Relaxed structures: F-43m GaP(110) on Pnma SrTa2O6(100)

2 cells of GaP(110) on 1 of SrTa2O6(100), with [001] along [001]; the film is strained by +3.2% and −0.8% in the plane and −0.9% along its normal. The learned potential PET-MAD placed the film on the substrate, for up to three pairs of terminations. DFT then relaxed up to 6 Å on each side of the interface, with the rest of the substrate held and the rest of the film rigid, and the same atoms of each slab alone.

The interface (20 Ga, 48 O, 20 P, 8 Sr and 16 Ta atoms), relaxed in r2SCAN+rVV10:
112
Lattice="5.6083 0 0 0 7.6219 0 0 0 53.76" pbc="T T F"
O 3.246 0.171 6.585
O 3.256 3.652 6.589
Sr 4.843 1.908 6.979
O 1.987 5.719 8.033
Ta 2.438 3.85 8.178
Ta 2.435 7.589 8.177
O 2.75 1.909 8.542
O 0.524 0.361 8.558
O 0.526 3.454 8.557
O 3.594 4.256 9.651
O 3.592 7.184 9.65
Ta 5.375 0.009 10.315
Ta 5.375 3.795 10.315
O 0.252 5.718 10.309
O 4.867 1.907 10.486
Sr 2.585 5.718 11.516
O 1.221 0.266 11.614
O 1.223 3.549 11.613
O 4.384 4.075 12.151
O 4.384 7.357 12.151
Sr 3.018 1.905 12.32
O 0.789 5.716 13.315
O 5.426 1.905 13.502
Ta 0.212 3.841 13.453
Ta 0.212 7.592 13.453
O 2.023 0.383 14.226
O 2.023 3.428 14.226
O 4.827 4.194 15.047
O 4.827 7.239 15.047
Ta 3.016 0.03 15.82
Ta 3.016 3.781 15.82
O 2.621 5.716 15.771
O 3.594 1.905 15.958
Sr 0.214 5.716 16.952
O 1.58 0.264 17.122
O 1.58 3.547 17.122
O 4.028 4.075 17.653
O 4.028 7.357 17.653
Sr 5.394 1.905 17.823
O 2.015 5.716 18.817
O 2.987 1.905 19.004
Ta 2.592 3.841 18.956
Ta 2.592 7.592 18.956
O 0.781 0.383 19.729
O 0.781 3.428 19.729
O 3.586 4.194 20.549
O 3.586 7.239 20.549
Ta 5.396 0.03 21.322
Ta 5.396 3.781 21.322
O 0.183 5.716 21.273
O 4.819 1.905 21.461
Sr 2.59 5.716 22.455
O 1.224 0.264 22.624
O 1.224 3.547 22.624
O 4.387 4.078 23.167
O 4.387 7.353 23.167
Sr 3.026 1.904 23.29
O 0.764 5.715 24.298
O 5.419 1.903 24.475
Ta 0.225 3.833 24.46
Ta 0.225 7.595 24.461
O 2.048 3.431 25.149
O 2.046 0.374 25.153
O 5.006 4.174 26.161
O 5.004 7.25 26.162
O 2.797 5.712 26.477
Ta 3.125 0.05 26.668
O 3.603 1.904 26.677
Ta 3.123 3.762 26.664
Sr 0.648 5.71 27.902
O 2.123 0.043 28.22
O 2.114 3.736 28.213
P 4.399 1.846 29.74
P 4.121 5.655 29.881
Ga 2.96 0.066 30.066
Ga 2.952 3.628 30.053
Ga 5.567 5.652 31.747
Ga 5.545 1.844 31.763
P 1.348 3.732 31.764
P 1.346 7.575 31.764
P 4.165 1.841 33.68
Ga 2.771 3.75 33.671
P 4.181 5.652 33.671
Ga 2.771 7.553 33.671
Ga 5.574 1.84 35.576
P 1.368 3.745 35.576
Ga 5.574 5.651 35.576
P 1.368 7.556 35.576
P 4.172 1.84 37.481
Ga 2.77 3.745 37.481
P 4.172 5.651 37.481
Ga 2.77 7.556 37.481
Ga 5.574 1.84 39.386
P 1.368 3.745 39.386
Ga 5.574 5.651 39.386
P 1.368 7.556 39.386
P 4.172 1.84 41.291
Ga 2.77 3.745 41.291
P 4.172 5.651 41.291
Ga 2.77 7.556 41.291
Ga 5.587 1.839 43.173
P 1.39 3.745 43.207
Ga 5.587 5.65 43.173
P 1.39 7.556 43.207
P 4.167 1.837 45.09
P 4.167 5.647 45.09
Ga 2.771 3.742 45.165
Ga 2.771 7.553 45.165
Ga 0.349 1.834 46.578
Ga 0.349 5.645 46.578
P 1.506 3.738 47.177
P 1.506 7.549 47.177

The strained slab of F-43m GaP(110) alone (20 Ga and 20 P atoms), relaxed in r2SCAN+rVV10:
40
Lattice="5.6083 0 0 0 7.6219 0 0 0 30.72" pbc="T T F"
P 4.315 1.823 6.618
P 4.314 5.633 6.62
Ga 3.161 3.728 7.221
Ga 3.161 7.54 7.22
Ga 5.587 1.822 8.627
Ga 5.587 5.634 8.627
P 1.371 3.727 8.707
P 1.372 7.538 8.707
P 4.205 1.82 10.585
Ga 2.797 3.727 10.619
P 4.206 5.631 10.586
Ga 2.797 7.536 10.619
Ga 5.587 1.816 12.501
P 1.381 3.721 12.501
Ga 5.587 5.627 12.501
P 1.381 7.532 12.501
P 4.185 1.816 14.406
Ga 2.783 3.721 14.406
P 4.185 5.627 14.406
Ga 2.783 7.532 14.406
Ga 5.587 1.816 16.311
P 1.381 3.721 16.311
Ga 5.587 5.627 16.311
P 1.381 7.532 16.311
P 4.185 1.816 18.216
Ga 2.783 3.721 18.216
P 4.185 5.627 18.216
Ga 2.783 7.532 18.216
Ga 5.6 1.815 20.097
P 1.402 3.721 20.132
Ga 5.6 5.626 20.097
P 1.402 7.532 20.132
P 4.18 1.813 22.014
P 4.18 5.624 22.014
Ga 2.784 3.718 22.089
Ga 2.784 7.529 22.089
Ga 0.362 1.81 23.502
Ga 0.362 5.621 23.502
P 1.519 3.715 24.102
P 1.519 7.526 24.102
